Relaxed structures: C2/m Zn2V2O7(021) on F-43m GaSb(110)

2 cells of Zn2V2O7(021) on 3 of GaSb(110), with [11-2] along [1-1-2]; the film is strained by +0.7% and −4.9% in the plane and +2.1% along its normal. The learned potential PET-MAD placed the film on the substrate, for up to three pairs of terminations. DFT then relaxed up to 6 Å on each side of the interface, with the rest of the substrate held and the rest of the film rigid, and the same atoms of each slab alone.

The interface (33 Ga, 84 O, 33 Sb, 24 V and 24 Zn atoms), relaxed in r2SCAN+rVV10:
198
Lattice="4.3202 6.1097 0 -8.6404 6.1097 0 0 0 56" pbc="T T F"
Sb -2.166 1.736 6.61
Sb -6.486 7.846 6.61
Sb -2.166 7.846 6.61
Ga -0.007 0.458 7.39
Ga -4.328 6.568 7.39
Ga -0.007 6.568 7.39
Ga -2.155 3.026 8.948
Ga -6.476 9.136 8.948
Ga -2.156 9.136 8.948
Sb -4.317 4.568 9.076
Sb 0.003 4.568 9.076
Sb -4.317 10.677 9.076
Ga 0.003 0.015 11.219
Sb -2.157 1.552 11.183
Ga -4.317 6.124 11.219
Ga 0.003 6.124 11.219
Sb -6.477 7.662 11.183
Sb -2.157 7.662 11.183
Ga -2.16 3.055 13.365
Ga 2.16 3.055 13.365
Sb -4.32 4.582 13.365
Sb 0 4.582 13.365
Ga -2.16 9.165 13.365
Sb -4.32 10.692 13.365
Ga 0 0 15.525
Sb -2.16 1.527 15.525
Ga -4.32 6.11 15.525
Ga 0 6.11 15.525
Sb -6.48 7.637 15.525
Sb -2.16 7.637 15.525
Ga -2.16 3.055 17.685
Ga 2.16 3.055 17.685
Sb -4.32 4.582 17.685
Sb 0 4.582 17.685
Ga -2.16 9.165 17.685
Sb -4.32 10.692 17.685
Ga 0 0 19.845
Sb -2.16 1.527 19.845
Ga -4.32 6.11 19.845
Ga 0 6.11 19.845
Sb -6.48 7.637 19.845
Sb -2.16 7.637 19.845
Ga -2.16 3.055 22.005
Ga 2.16 3.055 22.005
Sb -4.32 4.582 22.005
Sb 0 4.582 22.005
Ga -2.16 9.165 22.005
Sb -4.32 10.692 22.005
Ga -4.364 6.121 24.097
Ga 0.002 6.159 24.113
Sb -2.118 1.516 24.175
Sb -2.204 7.626 24.173
Sb -6.479 7.676 24.211
Ga -4.283 12.177 24.238
Sb -4.403 4.427 26.089
Sb 0.046 4.584 26.208
Ga -2.14 3.119 26.284
Ga -2.235 9.026 26.428
Ga -6.422 9.211 26.394
Sb -4.279 10.74 26.509
Ga -4.486 6.056 28.062
Ga 0.161 6.158 28.283
Ga -0.014 0.405 28.48
Sb -2.231 7.366 28.523
Sb -2.243 1.829 28.571
Sb -6.347 7.782 28.625
O -4.965 4.783 29.419
O 0.996 4.927 29.506
O -0.219 0.256 30.55
O -3.124 10.183 30.649
O -1.032 4.162 30.815
Zn -2.747 8.229 30.934
Zn -1.012 2.096 30.99
V 1.024 4.388 31.096
V -5.242 4.65 31.06
O 2.845 4.093 31.326
Zn -6.072 7.876 31.414
V -4.296 11.052 31.494
O 0.81 2.679 31.568
O -1.585 6.746 31.641
O -0.99 9.149 31.624
O -3.621 4.998 31.691
V -1.925 5.121 31.908
O -6.099 5.922 31.863
Zn 0.195 7.665 32.046
O 0.767 5.684 32.161
O -4.221 8.158 32.319
O -2.253 2.059 32.538
O -4.03 11.268 33.204
O -1.521 4.699 33.498
O -6.169 7.489 33.931
Zn -6.475 5.519 33.958
O -0.218 7.621 34.01
V -4.223 8.067 34.068
V -1.846 1.896 34.245
O 1.422 4.066 34.326
Zn 0.226 5.624 34.26
O -0.138 1.966 34.42
O -4.893 4.34 34.464
O -2.643 8.91 34.473
O -3.747 6.614 34.608
O 2.155 6.431 34.755
V 1.505 2.518 34.901
V -0.987 8.849 34.925
Zn -2.885 4.932 35.003
Zn -5.063 11.153 34.971
O -2.6 2.97 35.338
O -5.054 9.165 35.265
O -7.532 5.62 35.765
O -1.052 5.62 35.765
O 1.447 2.433 36.598
O -0.713 8.543 36.598
O -3.253 4.971 37.07
O 3.227 4.971 37.07
Zn -3.08 2.971 37.381
Zn -5.241 9.08 37.381
V -7.389 5.429 37.469
V -0.909 5.429 37.469
O -1.713 1.54 37.595
O -3.873 7.65 37.595
O -5.717 5.756 37.806
O 0.764 5.756 37.806
O -1.074 3.856 38.019
O -3.234 9.966 38.019
V -4.042 6.075 38.143
V 2.438 6.075 38.143
Zn 0.291 2.423 38.231
Zn -1.869 8.532 38.231
O -8.183 6.53 38.542
O -1.703 6.53 38.542
O -6.396 9.069 39.014
O 0.084 9.069 39.014
O -3.897 5.883 39.847
O 2.583 5.883 39.847
O 0.043 2.312 40.319
O -2.117 8.421 40.319
Zn 0.216 0.31 40.63
Zn -1.944 6.42 40.63
V -6.253 8.879 40.718
V 0.227 8.879 40.718
O -7.057 4.99 40.844
O -0.577 4.99 40.844
O -2.421 3.096 41.055
O -4.581 9.206 41.055
O -6.418 7.306 41.268
O 0.062 7.306 41.268
V -0.746 3.415 41.392
V -2.906 9.525 41.392
Zn -5.053 5.872 41.48
Zn 1.427 5.872 41.48
O -4.887 3.87 41.791
O 1.593 3.87 41.791
O -3.1 6.409 42.262
O 3.381 6.409 42.262
O -0.601 3.222 43.095
O -2.761 9.332 43.095
O -5.378 5.764 43.556
O 1.102 5.764 43.556
Zn -5.202 3.79 43.882
Zn 1.278 3.79 43.882
O -5.992 8.489 43.945
O 0.489 8.489 43.945
V -2.921 6.263 43.953
V 3.56 6.263 43.953
O -7.775 6.644 44.395
O -1.294 6.644 44.395
O -3.045 4.69 44.495
O -5.205 10.8 44.495
V -6.048 6.972 44.59
V 0.433 6.972 44.59
Zn -1.67 3.302 44.839
Zn -3.83 9.412 44.839
O -1.708 1.256 44.925
O -3.868 7.366 44.925
O 0.205 3.655 45.564
O -1.955 9.765 45.564
O -5.96 6.896 46.344
O 0.521 6.896 46.344
O -2.195 3.097 46.859
O -4.355 9.207 46.859
Zn -4.114 7.285 46.981
Zn 2.366 7.285 46.981
V 0.537 3.926 47.257
O -4.431 4.651 47.283
O 2.05 4.651 47.283
V -1.623 10.036 47.257
Zn -7.401 6.881 47.616
Zn -0.92 6.881 47.616
O -2.727 6.285 47.669
O 3.753 6.285 47.669
V -2.635 4.446 47.911
V -4.796 10.556 47.911
O -0.672 4.944 48.038
O -2.833 11.054 48.038
O 0.73 2.523 48.118
O -1.43 8.633 48.118
O -2.866 3.924 49.376
O -5.026 10.034 49.376

The strained slab of C2/m Zn2V2O7(021) alone (84 O, 24 V and 24 Zn atoms), relaxed in r2SCAN+rVV10:
132
Lattice="4.3202 6.1097 0 -8.6404 6.1097 0 0 0 33.6" pbc="T T F"
O 1.297 4.866 6.84
O -5.239 4.915 6.929
O 3.99 6.225 8.115
O -0.963 3.855 8.178
O -2.309 6.334 8.177
V 1.01 4.314 8.283
O -3.112 9.991 8.275
O 1.101 2.468 8.418
V -5.475 4.415 8.399
Zn -0.71 1.911 8.535
O -1.026 8.674 8.634
Zn -2.836 8.074 8.684
O 2.773 4.042 9.023
O -3.672 4.226 9.002
V -2.141 4.897 8.995
V -4.38 10.97 9.015
Zn 0.334 7.576 9.232
Zn -6.129 7.751 9.317
O 0.575 5.649 9.358
O -5.913 5.793 9.408
O -2.124 1.908 9.852
O -4.266 8.054 10.014
O -1.814 5.129 10.696
O -4.018 11.307 10.673
O 0.188 7.46 11.301
O -6.665 7.678 11.305
Zn 0.05 5.453 11.386
Zn -6.445 5.611 11.431
V -2.089 1.97 11.601
O -5.405 3.924 11.606
V -4.082 7.847 11.732
O -0.477 2.718 11.88
O 1.602 4.296 11.881
O -2.381 7.811 11.989
O -4.503 6.276 12.2
V 1.202 2.703 12.318
O 2.499 6.644 12.311
V -0.78 8.572 12.293
Zn -2.896 5.1 12.386
Zn -5.064 11.088 12.358
O -3.003 3.108 12.619
O -4.745 9.087 12.703
O -7.52 5.596 13.157
O -1.04 5.596 13.157
O 1.459 2.409 13.99
O -0.701 8.519 13.99
O -3.241 4.948 14.462
O 3.239 4.948 14.462
Zn -3.069 2.947 14.773
Zn -5.229 9.057 14.773
V -7.378 5.406 14.861
V -0.897 5.406 14.861
O -1.701 1.516 14.987
O -3.861 7.626 14.987
O -5.705 5.733 15.198
O 0.775 5.733 15.198
O -1.063 3.833 15.411
O -3.223 9.943 15.411
V -4.031 6.052 15.535
V 2.45 6.052 15.535
Zn 0.303 2.399 15.623
Zn -1.858 8.509 15.623
O -8.172 6.506 15.934
O -1.691 6.506 15.934
O -6.385 9.046 16.406
O 0.096 9.046 16.406
O -3.886 5.859 17.239
O 2.595 5.859 17.239
O 0.055 2.288 17.711
O -2.105 8.398 17.711
Zn -8.413 6.397 18.022
Zn -1.933 6.397 18.022
V -6.242 8.855 18.11
V 0.239 8.855 18.11
O -0.565 4.966 18.236
O -2.725 11.076 18.236
O -2.409 3.073 18.447
O -4.569 9.183 18.447
O -6.407 7.283 18.66
O 0.073 7.283 18.66
V -0.735 3.392 18.784
V -2.895 9.502 18.784
Zn -5.042 5.849 18.872
Zn 1.439 5.849 18.872
O -4.875 3.846 19.183
O 1.605 3.846 19.183
O -3.088 6.386 19.654
O 3.392 6.386 19.654
O -0.589 3.199 20.488
O -2.75 9.309 20.488
O -5.366 5.741 20.948
O 1.114 5.741 20.948
Zn -5.191 3.767 21.274
Zn 1.29 3.767 21.274
V -2.909 6.239 21.345
V 3.571 6.239 21.345
O -5.98 8.466 21.337
O 0.5 8.466 21.337
O -7.763 6.621 21.787
O -1.283 6.621 21.787
O -3.033 4.666 21.887
O -5.193 10.776 21.887
V -6.036 6.949 21.982
V 0.444 6.949 21.982
Zn -1.659 3.279 22.231
Zn -3.819 9.388 22.231
O -1.696 1.233 22.317
O -3.856 7.343 22.317
O 0.217 3.632 22.956
O -1.943 9.741 22.956
O -5.948 6.873 23.736
O 0.532 6.873 23.736
O -2.184 3.074 24.252
O -4.344 9.184 24.252
Zn -4.103 7.262 24.373
Zn 2.378 7.262 24.373
V 0.549 3.903 24.649
V -1.611 10.013 24.649
O -4.419 4.628 24.675
O 2.061 4.628 24.675
Zn -7.389 6.858 25.008
Zn -0.909 6.858 25.008
O -2.716 6.262 25.061
O 3.765 6.262 25.061
V -2.624 4.422 25.303
V -4.784 10.532 25.303
O -0.661 4.921 25.43
O -2.821 11.031 25.43
O 0.742 2.5 25.51
O -1.418 8.61 25.51
O -2.855 3.901 26.768
O -5.015 10.011 26.768
